Relaxed structures from a DFT study of O on C's site at the 90° Shockley partial in C (Fd-3m)

They can include metastable forms and reference structures, such as a clean host or a free molecule. Learned potentials proposed many of the starting structures, and made any amorphous part.

The defect in the dipole's cell (C575O), relaxed in r2SCAN:
576
Lattice="12.3639 -12.4029 0.0097 13.8274 12.4029 -0.0127 0 0 10.0687" pbc="T T T"
C 12.92 -10.57 0.016
C 14.333 -10.038 0.017
C 9.91 -8.523 0.013
C 14.275 -8.494 0.012
C 11.361 -7.992 0.012
C 15.699 -7.962 0.009
C 6.927 -6.463 0.012
C 11.339 -6.44 0.01
C 15.686 -6.436 0.008
C 8.398 -5.927 0.004
C 12.798 -5.925 0.009
C 12.819 -4.379 0.008
C 17.144 -4.411 0.007
C 14.285 -3.873 0.007
C 18.589 -3.925 0.018
C 5.403 -3.849 0.004
C 9.898 -3.841 0.006
C 18.628 -2.397 0.027
C 22.821 -2.418 -0.001
C 9.961 -2.286 0.008
C 14.356 -2.33 0.005
C 2.357 -1.816 0.016
C 11.479 -1.788 0.007
C 2.193 -0.249 0.033
C 11.632 -0.243 0.017
C 0.703 0.263 0.015
C 4.979 0.316 0.046
C 13.119 0.26 0.003
C 13.259 1.805 0.005
C 22.368 1.763 0.007
C 4.832 1.891 0.007
C 9 1.931 0.018
C 19.263 2.226 0.034
C 14.752 2.305 0.001
C 23.806 2.33 0.005
C 10.434 2.379 0.007
C 14.824 3.85 0.002
C 19.275 3.811 0.016
C 10.488 3.904 0.005
C 20.761 4.349 0.006
C 11.936 4.396 0.003
C 16.311 4.359 0.003
C 7.636 5.948 -0.002
C 11.957 5.928 0.003
C 16.33 5.919 0.002
C 9.078 6.439 0.011
C 13.405 6.437 0.001
C 17.799 6.44 0.004
C 9.072 7.948 0.024
C 13.382 7.98 -0.001
C 17.77 8.007 -0.002
C 10.498 8.465 -0.003
C 14.82 8.504 -0.002
C 14.754 10.051 -0.002
C 11.851 10.544 -0.011
C 20.07 -1.932 0.114
C 8.778 0.449 0.174
C 20.401 -0.453 0.408
C 7.274 0.458 0.843
C 21.892 -0.444 1.087
C 6.947 1.944 1.139
C 7.663 -3.813 1.234
C 7.674 -2.232 1.204
C 9.265 -1.738 1.25
C 18.1 -0.322 1.232
C 15.302 0.234 1.238
C 24.735 0.247 1.247
C 15.457 1.771 1.25
C 8.328 2.477 1.249
C 5.48 4.458 1.231
C 14.129 5.923 1.237
C 10.746 -10.586 1.269
C 12.172 -10.052 1.273
C 12.106 -8.505 1.271
C 16.423 -8.471 1.262
C 9.149 -8.026 1.271
C 13.542 -7.982 1.27
C 9.131 -6.449 1.266
C 13.524 -6.44 1.268
C 17.838 -6.44 1.254
C 19.28 -5.955 1.264
C 6.187 -5.94 1.268
C 10.603 -5.925 1.269
C 14.969 -5.926 1.266
C 19.286 -4.456 1.275
C 10.619 -4.364 1.267
C 14.991 -4.391 1.265
C 6.172 -4.348 1.26
C 20.715 -3.965 1.311
C 12.103 -3.859 1.268
C 16.442 -3.895 1.264
C 20.713 -2.469 1.349
C 16.504 -2.358 1.262
C 3.128 -2.324 1.275
C 12.173 -2.312 1.268
C 17.954 -1.882 1.269
C 22.11 -1.939 1.258
C 4.588 -1.763 1.284
C 13.663 -1.808 1.263
C 13.802 -0.264 1.256
C 4.435 -0.201 1.343
C 9.518 -0.188 1.312
C 2.889 0.29 1.304
C 10.977 0.285 1.284
C 19.906 1.696 1.335
C 11.105 1.834 1.27
C 2.71 1.853 1.269
C 21.536 2.22 1.27
C 12.571 2.33 1.265
C 16.986 2.269 1.253
C 4.099 2.402 1.26
C 17.044 3.828 1.257
C 21.496 3.818 1.262
C 12.641 3.872 1.261
C 8.347 3.961 1.258
C 18.538 4.335 1.272
C 9.786 4.428 1.263
C 14.11 4.37 1.255
C 9.798 5.939 1.267
C 18.548 5.922 1.261
C 11.237 6.443 1.263
C 15.597 6.438 1.253
C 11.22 7.969 1.26
C 15.567 7.991 1.257
C 12.646 8.491 1.258
C 17.021 8.525 1.258
C 12.586 10.034 1.251
C 13.998 10.566 1.254
C 13.85 12.137 1.254
C 19.552 0.157 1.469
C 7.372 -0.158 2.318
C 22.486 0.202 2.441
C 6.205 2.469 2.436
C 12.923 -10.569 2.531
C 14.334 -10.037 2.535
C 9.906 -8.527 2.527
C 14.275 -8.495 2.529
C 11.36 -7.995 2.528
C 15.699 -7.969 2.525
C 6.923 -6.465 2.528
C 11.339 -6.442 2.527
C 15.685 -6.443 2.524
C 8.394 -5.924 2.522
C 12.798 -5.926 2.526
C 17.121 -5.939 2.518
C 12.819 -4.38 2.525
C 17.135 -4.429 2.523
C 8.397 -4.339 2.512
C 18.572 -3.962 2.527
C 14.284 -3.873 2.523
C 5.433 -3.819 2.524
C 9.892 -3.835 2.526
C 18.593 -2.477 2.537
C 22.816 -2.397 2.522
C 9.945 -2.276 2.531
C 14.354 -2.331 2.521
C 5.388 -2.222 2.516
C 2.347 -1.82 2.529
C 11.473 -1.784 2.532
C 15.819 -1.836 2.517
C 7.021 -1.698 2.452
C 15.949 -0.288 2.502
C 24.029 -0.289 2.479
C 2.186 -0.249 2.538
C 11.626 -0.24 2.546
C 17.407 0.185 2.474
C 0.707 0.263 2.522
C 13.123 0.263 2.531
C 17.663 1.734 2.536
C 13.264 1.807 2.522
C 22.336 1.762 2.502
C 4.807 1.94 2.526
C 8.969 1.881 2.517
C 14.761 2.296 2.509
C 23.796 2.321 2.51
C 10.42 2.358 2.525
C 14.837 3.828 2.503
C 10.481 3.896 2.522
C 6.201 3.966 2.473
C 20.759 4.346 2.526
C 11.935 4.394 2.521
C 16.322 4.354 2.511
C 7.631 4.456 2.509
C 11.957 5.925 2.523
C 16.357 5.92 2.502
C 7.632 5.955 2.517
C 9.07 6.441 2.525
C 13.417 6.426 2.501
C 17.815 6.445 2.511
C 9.068 7.947 2.541
C 13.381 7.977 2.519
C 17.779 8.022 2.514
C 10.486 8.477 2.518
C 14.815 8.499 2.516
C 14.748 10.047 2.513
C 11.84 10.557 2.502
C 19.973 -1.944 2.646
C 8.825 0.32 2.554
C 19.254 2.23 2.582
C 19.268 3.811 2.551
C 5.028 0.443 2.698
C 19.648 -0.459 2.943
C 6.521 0.453 3.377
C 18.146 -0.451 3.612
C 14.267 5.822 3.559
C 21.941 -0.314 3.738
C 6.85 1.933 3.671
C 10.738 -10.588 3.782
C 12.169 -10.054 3.788
C 12.104 -8.507 3.787
C 16.421 -8.466 3.788
C 9.159 -8.01 3.787
C 13.541 -7.984 3.787
C 9.137 -6.443 3.782
C 13.522 -6.442 3.785
C 17.84 -6.439 3.774
C 6.182 -5.942 3.787
C 10.606 -5.922 3.784
C 14.967 -5.929 3.783
C 19.28 -5.948 3.787
C 6.17 -4.352 3.78
C 10.621 -4.364 3.783
C 14.988 -4.397 3.783
C 19.286 -4.445 3.796
C 20.718 -3.954 3.817
C 12.105 -3.859 3.783
C 16.434 -3.905 3.781
C 7.658 -3.815 3.77
C 16.49 -2.38 3.779
C 3.113 -2.338 3.782
C 12.177 -2.313 3.784
C 7.666 -2.229 3.752
C 17.923 -1.932 3.768
C 22.084 -1.888 3.777
C 4.553 -1.766 3.78
C 13.667 -1.807 3.781
C 9.227 -1.738 3.81
C 13.806 -0.261 3.783
C 4.285 -0.195 3.841
C 15.294 0.24 3.769
C 24.727 0.248 3.752
C 2.837 0.282 3.807
C 10.929 0.294 3.819
C 11.1 1.84 3.789
C 15.449 1.783 3.778
C 2.705 1.856 3.787
C 12.573 2.338 3.783
C 16.968 2.282 3.777
C 21.583 2.292 3.792
C 4.098 2.417 3.787
C 8.293 2.397 3.759
C 17.035 3.836 3.778
C 21.526 3.848 3.782
C 8.33 3.926 3.768
C 12.652 3.889 3.777
C 18.53 4.345 3.791
C 9.776 4.415 3.777
C 14.13 4.366 3.758
C 5.482 4.454 3.752
C 9.774 5.934 3.775
C 18.538 5.923 3.781
C 15.604 6.419 3.756
C 11.201 6.45 3.764
C 11.2 7.977 3.767
C 15.551 7.973 3.771
C 12.62 8.522 3.758
C 17.008 8.514 3.775
C 12.575 10.053 3.759
C 13.995 10.566 3.767
C 13.853 12.137 3.76
C 20.711 -2.449 3.851
C 9.374 -0.19 3.858
C 20.129 1.723 3.857
C 20.494 0.178 3.988
C 6.428 -0.178 4.831
C 9.91 -8.523 5.047
C 14.275 -8.494 5.047
C 11.361 -7.992 5.047
C 15.699 -7.962 5.043
C 6.923 -6.464 5.047
C 11.339 -6.44 5.044
C 15.686 -6.436 5.042
C 8.396 -5.927 5.038
C 12.798 -5.925 5.044
C 17.126 -5.93 5.036
C 12.819 -4.379 5.043
C 17.144 -4.41 5.041
C 8.401 -4.348 5.028
C 5.399 -3.851 5.038
C 14.285 -3.873 5.041
C 9.898 -3.841 5.04
C 22.815 -2.411 5.034
C 5.34 -2.295 5.028
C 9.961 -2.286 5.043
C 14.356 -2.329 5.039
C 2.349 -1.828 5.05
C 11.48 -1.787 5.041
C 15.828 -1.835 5.032
C 6.795 -1.725 4.963
C 15.998 -0.294 5.002
C 24.079 -0.282 5.014
C 17.553 0.19 4.962
C 22.634 0.195 4.979
C 0.701 0.263 5.05
C 13.12 0.264 5.038
C 17.702 1.736 5.011
C 13.261 1.811 5.04
C 22.367 1.763 5.041
C 4.832 1.891 5.041
C 14.753 2.313 5.036
C 23.805 2.33 5.039
C 6.207 2.45 4.968
C 10.441 2.39 5.041
C 10.497 3.924 5.04
C 14.83 3.859 5.037
C 6.196 3.956 5.001
C 20.758 4.35 5.04
C 7.63 4.446 5.024
C 11.963 4.437 5.038
C 16.311 4.358 5.037
C 7.631 5.949 5.032
C 16.322 5.91 5.036
C 11.872 5.994 5.037
C 9.067 6.442 5.046
C 17.791 6.437 5.038
O 13.136 6.638 5.034
C 13.292 8.047 5.033
C 17.764 8.003 5.033
C 10.485 8.474 5.032
C 14.791 8.467 5.033
C 14.737 10.038 5.032
C 11.843 10.554 5.024
C 12.92 -10.57 5.05
C 14.333 -10.039 5.051
C 18.59 -3.925 5.053
C 18.628 -2.396 5.061
C 20.07 -1.932 5.149
C 2.188 -0.254 5.067
C 11.633 -0.24 5.051
C 4.979 0.315 5.081
C 9.004 1.937 5.052
C 19.261 2.227 5.068
C 19.271 3.812 5.05
C 9.064 7.952 5.058
C 8.781 0.452 5.208
C 20.4 -0.453 5.443
C 7.276 0.46 5.876
C 21.891 -0.442 6.123
C 7.674 -2.232 6.238
C 6.948 1.945 6.173
C 10.746 -10.586 6.304
C 12.172 -10.052 6.307
C 12.106 -8.505 6.305
C 16.423 -8.471 6.296
C 9.148 -8.026 6.305
C 13.542 -7.982 6.304
C 9.13 -6.449 6.3
C 13.524 -6.44 6.302
C 17.838 -6.439 6.29
C 19.279 -5.955 6.301
C 6.183 -5.94 6.304
C 10.603 -5.925 6.303
C 14.969 -5.925 6.3
C 19.285 -4.455 6.312
C 10.619 -4.364 6.301
C 14.991 -4.391 6.299
C 6.17 -4.349 6.294
C 20.713 -3.964 6.349
C 12.103 -3.859 6.302
C 16.442 -3.894 6.299
C 7.662 -3.813 6.268
C 16.504 -2.357 6.296
C 3.123 -2.329 6.309
C 12.173 -2.312 6.302
C 17.954 -1.881 6.303
C 22.109 -1.937 6.296
C 4.585 -1.765 6.316
C 13.664 -1.807 6.297
C 9.266 -1.738 6.284
C 13.802 -0.262 6.29
C 18.099 -0.321 6.267
C 9.52 -0.186 6.346
C 15.301 0.238 6.274
C 24.733 0.248 6.283
C 2.887 0.288 6.338
C 10.978 0.287 6.317
C 11.109 1.84 6.303
C 15.456 1.779 6.289
C 2.71 1.852 6.303
C 21.535 2.22 6.305
C 12.574 2.339 6.298
C 16.985 2.272 6.29
C 4.098 2.401 6.294
C 8.329 2.478 6.283
C 17.041 3.829 6.296
C 21.495 3.818 6.296
C 12.652 3.89 6.299
C 8.347 3.963 6.292
C 18.535 4.335 6.309
C 9.786 4.434 6.299
C 14.129 4.367 6.314
C 5.48 4.458 6.265
C 9.78 5.944 6.311
C 18.54 5.92 6.3
C 15.604 6.421 6.313
C 11.203 6.458 6.311
C 11.2 7.984 6.305
C 15.552 7.975 6.294
C 12.62 8.523 6.306
C 17.013 8.519 6.291
C 12.574 10.051 6.295
C 13.993 10.566 6.291
C 13.848 12.137 6.289
C 20.713 -2.468 6.386
C 4.433 -0.203 6.377
C 19.905 1.696 6.369
C 19.551 0.157 6.503
C 14.267 5.823 6.512
C 7.373 -0.157 7.351
C 8.397 -4.339 7.546
C 5.388 -2.221 7.549
C 7.021 -1.697 7.485
C 15.949 -0.288 7.537
C 24.03 -0.288 7.518
C 17.407 0.185 7.509
C 22.486 0.202 7.478
C 22.336 1.762 7.537
C 23.796 2.321 7.545
C 6.205 2.47 7.469
C 6.201 3.966 7.507
C 7.631 4.456 7.544
C 13.381 7.977 7.547
C 14.815 8.499 7.549
C 14.748 10.047 7.547
C 11.84 10.557 7.547
C 12.923 -10.569 7.566
C 14.334 -10.037 7.568
C 9.906 -8.527 7.562
C 14.275 -8.495 7.563
C 11.36 -7.995 7.562
C 15.699 -7.969 7.559
C 6.923 -6.465 7.563
C 11.339 -6.442 7.561
C 15.685 -6.443 7.558
C 8.394 -5.924 7.555
C 12.798 -5.926 7.56
C 17.121 -5.939 7.553
C 12.819 -4.38 7.559
C 17.135 -4.429 7.558
C 18.572 -3.962 7.563
C 14.284 -3.873 7.557
C 5.433 -3.819 7.557
C 9.892 -3.835 7.56
C 18.593 -2.477 7.572
C 22.816 -2.397 7.565
C 9.945 -2.276 7.565
C 14.354 -2.331 7.555
C 2.347 -1.82 7.562
C 11.473 -1.784 7.566
C 15.819 -1.836 7.551
C 2.186 -0.249 7.572
C 11.626 -0.24 7.58
C 0.707 0.263 7.556
C 8.825 0.32 7.587
C 13.123 0.263 7.564
C 17.663 1.735 7.571
C 13.264 1.807 7.558
C 4.807 1.94 7.56
C 8.969 1.881 7.551
C 19.254 2.23 7.617
C 14.761 2.296 7.561
C 10.42 2.358 7.558
C 14.837 3.828 7.568
C 19.268 3.811 7.586
C 10.481 3.896 7.556
C 20.759 4.346 7.56
C 11.935 4.394 7.554
C 16.322 4.353 7.56
C 11.957 5.925 7.551
C 16.357 5.92 7.567
C 7.632 5.955 7.558
C 9.07 6.441 7.571
C 13.416 6.426 7.569
C 17.814 6.445 7.563
C 9.069 7.947 7.583
C 17.779 8.022 7.55
C 10.487 8.477 7.565
C 19.973 -1.945 7.682
C 5.028 0.443 7.732
C 19.648 -0.459 7.978
C 6.521 0.453 8.41
C 18.146 -0.451 8.647
C 6.85 1.933 8.705
C 10.738 -10.588 8.818
C 12.169 -10.054 8.822
C 12.104 -8.507 8.822
C 16.421 -8.466 8.823
C 9.159 -8.01 8.821
C 13.541 -7.984 8.821
C 9.138 -6.443 8.816
C 13.522 -6.442 8.819
C 17.84 -6.439 8.81
C 6.186 -5.941 8.823
C 10.606 -5.922 8.818
C 14.966 -5.929 8.817
C 19.28 -5.949 8.824
C 6.171 -4.351 8.814
C 10.621 -4.364 8.817
C 14.987 -4.398 8.817
C 19.287 -4.446 8.832
C 12.105 -3.859 8.817
C 16.434 -3.905 8.815
C 7.659 -3.814 8.804
C 16.49 -2.381 8.813
C 3.118 -2.333 8.815
C 12.177 -2.313 8.818
C 7.667 -2.229 8.786
C 17.922 -1.933 8.802
C 22.086 -1.89 8.815
C 4.556 -1.764 8.813
C 13.666 -1.807 8.815
C 9.226 -1.739 8.843
C 13.806 -0.263 8.817
C 21.941 -0.315 8.774
C 15.295 0.235 8.805
C 24.729 0.248 8.788
C 2.839 0.284 8.841
C 11.097 1.834 8.822
C 15.451 1.775 8.817
C 2.706 1.857 8.821
C 12.569 2.328 8.815
C 16.97 2.28 8.814
C 21.584 2.292 8.826
C 4.099 2.417 8.821
C 8.293 2.396 8.793
C 17.038 3.834 8.817
C 21.527 3.848 8.816
C 8.33 3.925 8.802
C 12.641 3.871 8.815
C 18.533 4.344 8.829
C 9.777 4.41 8.813
C 14.111 4.369 8.817
C 5.483 4.454 8.787
C 9.792 5.929 8.819
C 14.129 5.921 8.833
C 18.546 5.925 8.82
C 11.236 6.435 8.811
C 15.596 6.436 8.816
C 11.22 7.962 8.812
C 15.565 7.988 8.809
C 12.646 8.49 8.807
C 17.016 8.52 8.807
C 12.587 10.037 8.803
C 14.001 10.566 8.804
C 13.854 12.137 8.795
C 20.719 -3.955 8.855
C 20.712 -2.45 8.888
C 4.286 -0.194 8.875
C 9.373 -0.192 8.892
C 10.928 0.291 8.852
C 20.13 1.723 8.891
C 20.494 0.178 9.023
C 6.428 -0.178 9.865
C 6.796 -1.724 9.997
C 15.998 -0.298 10.037
C 24.082 -0.286 10.048
C 17.554 0.188 9.996
C 22.636 0.193 10.014
C 17.704 1.733 10.045
C 6.207 2.45 10.002
C 6.197 3.955 10.035
C 17.126 -5.93 10.07
C 8.402 -4.348 10.062
C 5.342 -2.293 10.063
C 15.828 -1.838 10.066
C 7.631 4.445 10.058
